Relaxed surfaces of LiBO2 (C2/m)

Miller indices refer to the conventional cell with roughly a = 5.5 Å, b = 3.1 Å, c = 4.6 Å, beta = 99.4°. A slab's termination, or an adsorbate's site, needn't be the most stable one. Unless it was free, the lattice is the bulk crystal's, which may come from another functional.

A (31-1) slab (7 B, 7 Li and 14 O atoms), relaxed in r2SCAN:
28
Lattice="5.2185 0 0 -2.3443 4.918 0 0 0 23.5881" pbc="T T F"
O -0.674 4.544 7
B 2.778 0.199 7.155
O 3.87 0.788 7.374
Li -0.896 2.686 7.526
O 0.676 2.374 8.55
Li 0.412 0.321 8.579
B 1.844 2.767 8.781
O 3.011 3.187 8.987
O 2.022 0.154 10.04
B 3.208 0.5 10.28
Li -0.576 2.975 10.335
O 4.39 0.857 10.52
O 1.047 2.82 11.557
Li 0.802 0.683 11.794
B 2.239 3.142 11.794
O 3.432 3.464 12.031
O 2.433 0.509 13.068
B 3.615 0.867 13.308
Li -0.163 3.309 13.253
O -0.417 1.213 13.548
O 1.467 3.097 14.601
B 2.635 3.517 14.808
Li 1.193 1.045 15.009
O -1.416 3.91 15.038
Li 0.157 3.598 16.062
O 2.953 0.578 16.215
B 4.045 1.168 16.433
O -0.066 1.74 16.588
